Relaxed structures: Im-3m Cr(100) on Cmcm LaRh(010)

2 cells of Cr(100) on 1 of LaRh(010), with [01-1] along [100]; the film is strained by −1.8% and −5.0% in the plane and +3.7% along its normal. The learned potential PET-MAD placed the film on the substrate, for up to three pairs of terminations. DFT then relaxed up to 6 Å on each side of the interface, with the rest of the substrate held and the rest of the film rigid, and the same atoms of each slab alone.

The interface (Cr16La4Rh4), relaxed in r2SCAN+rVV10:
24
Lattice="3.966 0 0 0 4.0978 0 0 0 35.84" pbc="T T F"
La 1.978 1.028 6.986
Rh 3.954 3.072 7.559
Rh 3.966 1.025 9.564
La 1.978 3.076 10.088
La 3.96 1.04 12.669
Rh 1.969 2.5 13.694
La 3.951 3.829 15.697
Rh 1.968 1.795 16.485
Cr 3.951 1.776 18.246
Cr 1.969 3.822 18.243
Cr 1.968 1.775 19.691
Cr 3.951 3.825 19.689
Cr 3.951 1.777 21.194
Cr 1.968 3.827 21.195
Cr 1.968 1.778 22.674
Cr 3.951 3.827 22.679
Cr 3.951 1.778 24.157
Cr 1.968 3.827 24.157
Cr 1.968 1.778 25.687
Cr 3.951 3.827 25.687
Cr 3.951 1.778 27.218
Cr 1.968 3.827 27.218
Cr 1.968 1.778 28.748
Cr 3.951 3.827 28.748

The strained slab of Im-3m Cr(100) alone (Cr16), relaxed in r2SCAN+rVV10:
16
Lattice="3.966 0 0 0 4.0978 0 0 0 24" pbc="T T F"
Cr 3.95 1.783 6.75
Cr 1.968 3.832 6.75
Cr 1.967 1.783 8.255
Cr 3.95 3.832 8.255
Cr 3.951 1.783 9.769
Cr 1.968 3.832 9.769
Cr 1.968 1.783 11.269
Cr 3.951 3.832 11.269
Cr 3.95 1.783 12.765
Cr 1.968 3.832 12.765
Cr 1.968 1.783 14.295
Cr 3.95 3.832 14.295
Cr 3.95 1.783 15.826
Cr 1.968 3.832 15.826
Cr 1.968 1.783 17.356
Cr 3.95 3.832 17.356
